Relaxed surfaces of SN2Ca4 (Pnma)

Miller indices refer to the conventional cell with roughly a = 11.1 Å, b = 3.6 Å, c = 12.9 Å. A slab's termination, or an adsorbate's site, needn't be the most stable one. Unless it was free, the lattice is the bulk crystal's, which may come from another functional.

A (010) slab (48 Ca, 24 N and 12 S atoms), relaxed in r2SCAN+rVV10:
84
Lattice="10.8755 0 0 0 12.8935 0 0 0 24.1763" pbc="T T F"
Ca 0.07 3.249 7.321
Ca 5.508 3.198 7.321
S 8.201 2.064 7.484
S 2.763 4.382 7.484
Ca 9.694 6.604 7.62
Ca 6.103 7.233 7.57
Ca 2.812 8.376 7.577
Ca 8.249 10.964 7.577
Ca 0.665 12.107 7.57
Ca 4.257 12.736 7.62
N 0.704 7.772 7.845
N 6.142 11.568 7.845
N 0.888 1.308 7.983
N 6.326 5.139 7.983
S 8.108 8.48 9.023
S 2.67 10.861 9.023
N 4.708 1.472 9.235
N 10.146 4.975 9.235
N 4.466 7.775 9.161
N 9.904 11.565 9.161
Ca 6.793 0.375 9.305
Ca 1.355 6.072 9.305
Ca 9.999 1.037 9.435
Ca 2.416 2.214 9.381
Ca 7.854 4.233 9.381
Ca 4.561 5.41 9.435
Ca 0.063 9.246 9.369
Ca 5.501 10.094 9.369
Ca 9.607 6.639 11.145
Ca 6.229 7.341 11.094
Ca 3.08 8.512 11.115
Ca 8.518 10.828 11.115
Ca 0.792 11.999 11.094
Ca 4.169 12.701 11.145
Ca 5.314 2.805 11.185
Ca 10.752 3.642 11.185
N 0.777 7.815 11.243
N 6.214 11.526 11.243
N 0.813 1.413 11.386
S 8.127 2.026 11.354
S 2.689 4.421 11.354
N 6.251 5.033 11.386
N 4.624 7.86 12.79
S 8.186 8.473 12.822
S 2.748 10.868 12.822
N 10.062 11.48 12.79
N 4.661 1.368 12.933
N 10.099 5.079 12.933
Ca 6.706 0.193 13.031
Ca 1.268 6.254 13.031
Ca 0.123 9.252 12.992
Ca 5.561 10.088 12.992
Ca 10.084 0.894 13.083
Ca 2.357 2.065 13.061
Ca 7.795 4.381 13.061
Ca 4.646 5.552 13.083
Ca 6.315 7.484 14.742
Ca 0.877 11.856 14.742
Ca 5.375 2.799 14.807
Ca 10.812 3.648 14.807
Ca 3.022 8.661 14.795
Ca 8.459 10.68 14.795
Ca 9.521 6.822 14.871
N 0.73 7.918 14.941
N 6.168 11.422 14.941
Ca 4.083 12.519 14.871
N 0.971 1.328 15.015
N 6.409 5.118 15.015
S 8.205 2.033 15.153
S 2.767 4.414 15.153
N 4.549 7.755 16.193
N 9.987 11.585 16.193
N 4.733 1.326 16.331
N 10.171 5.121 16.331
Ca 6.619 0.157 16.556
Ca 10.21 0.786 16.606
Ca 2.626 1.929 16.599
Ca 8.064 4.518 16.599
Ca 4.773 5.661 16.606
Ca 1.181 6.29 16.556
S 8.113 8.511 16.693
S 2.675 10.829 16.693
Ca 10.806 9.644 16.855
Ca 5.368 9.696 16.855

A (010) slab (80 Ca, 40 N and 20 S atoms), relaxed in r2SCAN+rVV10 with the first 56 atoms held:
140
Lattice="10.8755 0 0 0 12.8935 0 0 0 31.5014" pbc="T T F"
Ca 6.744 0.248 13.004
Ca 10.066 0.947 13.004
N 4.608 1.367 13.004
Ca 2.274 2.119 13.004
Ca 7.712 4.328 13.004
N 10.046 5.08 13.004
Ca 4.628 5.5 13.004
Ca 1.307 6.199 13.004
N 4.642 7.856 13.004
S 8.203 8.474 13.004
Ca 0.215 9.215 13.004
Ca 5.653 10.126 13.004
S 2.765 10.867 13.004
N 10.08 11.485 13.004
N 0.796 1.409 14.835
S 8.111 2.027 14.835
Ca 5.223 2.768 14.835
Ca 10.66 3.679 14.835
S 2.673 4.42 14.835
N 6.234 5.038 14.835
Ca 9.569 6.695 14.835
Ca 6.248 7.394 14.835
N 0.829 7.814 14.835
Ca 3.164 8.565 14.835
Ca 8.601 10.775 14.835
N 6.267 11.527 14.835
Ca 0.81 11.946 14.835
Ca 4.131 12.645 14.835
Ca 6.744 0.248 16.666
Ca 10.066 0.947 16.666
N 4.608 1.367 16.666
Ca 2.274 2.119 16.666
Ca 7.712 4.328 16.666
N 10.046 5.08 16.666
Ca 4.628 5.5 16.666
Ca 1.307 6.199 16.666
N 4.642 7.856 16.666
S 8.203 8.474 16.666
Ca 0.215 9.215 16.666
Ca 5.653 10.126 16.666
S 2.765 10.867 16.666
N 10.08 11.485 16.666
N 0.796 1.409 18.498
S 8.111 2.027 18.498
Ca 5.223 2.768 18.498
Ca 10.66 3.679 18.498
S 2.673 4.42 18.498
N 6.234 5.038 18.498
Ca 9.569 6.695 18.498
Ca 6.248 7.394 18.498
N 0.829 7.814 18.498
Ca 3.164 8.565 18.498
Ca 8.601 10.775 18.498
N 6.267 11.527 18.498
Ca 0.81 11.946 18.498
Ca 4.131 12.645 18.498
Ca 0.146 3.142 7.141
Ca 5.583 3.305 7.141
S 8.222 2.085 7.403
S 2.784 4.361 7.403
Ca 9.679 6.606 7.637
Ca 6.14 7.327 7.602
Ca 2.835 8.395 7.628
Ca 8.273 10.946 7.628
Ca 0.702 12.013 7.602
Ca 4.241 12.734 7.637
N 0.712 7.794 7.818
N 6.15 11.547 7.818
N 0.939 1.239 7.859
N 6.377 5.207 7.859
S 8.13 8.492 9.126
S 2.692 10.849 9.126
N 4.497 7.79 9.235
N 9.935 11.551 9.235
Ca 6.793 0.386 9.268
N 4.677 1.389 9.306
Ca 2.407 2.185 9.332
Ca 7.845 4.261 9.332
N 10.115 5.057 9.306
Ca 1.355 6.06 9.268
Ca 10.043 1.038 9.371
Ca 4.605 5.409 9.371
Ca 0.085 9.226 9.39
Ca 5.523 10.114 9.39
S 8.117 2.034 11.213
Ca 5.275 2.785 11.167
Ca 10.713 3.662 11.167
S 2.68 4.413 11.213
Ca 9.607 6.658 11.172
Ca 6.244 7.355 11.163
N 0.811 7.826 11.223
Ca 3.108 8.518 11.186
Ca 8.546 10.823 11.186
N 6.248 11.515 11.223
Ca 0.806 11.986 11.163
Ca 4.169 12.683 11.172
N 0.795 1.407 11.255
N 6.233 5.039 11.255
N 4.643 7.854 20.246
N 10.08 11.486 20.246
Ca 6.706 0.211 20.329
Ca 10.07 0.908 20.339
N 4.627 1.379 20.279
Ca 2.33 2.071 20.316
Ca 7.768 4.376 20.316
N 10.065 5.068 20.279
Ca 4.632 5.539 20.339
Ca 1.269 6.236 20.329
S 8.196 8.481 20.289
Ca 0.163 9.232 20.335
Ca 5.6 10.109 20.335
S 2.758 10.859 20.289
Ca 5.353 2.779 22.112
Ca 10.791 3.668 22.112
Ca 6.27 7.485 22.131
Ca 0.833 11.855 22.131
Ca 9.52 6.833 22.234
N 0.761 7.836 22.196
Ca 3.031 8.632 22.169
Ca 8.468 10.708 22.169
N 6.199 11.504 22.196
Ca 4.083 12.507 22.234
N 0.941 1.343 22.267
N 6.379 5.104 22.267
S 8.184 2.045 22.375
S 2.746 4.402 22.375
N 4.499 7.686 23.642
N 9.937 11.654 23.642
N 4.725 1.347 23.684
N 10.163 5.1 23.684
Ca 6.635 0.159 23.864
Ca 10.174 0.881 23.9
Ca 2.602 1.948 23.874
Ca 8.04 4.499 23.874
Ca 4.736 5.566 23.9
Ca 1.197 6.287 23.864
S 8.091 8.532 24.098
S 2.653 10.808 24.098
Ca 5.292 9.589 24.36
Ca 10.73 9.752 24.36
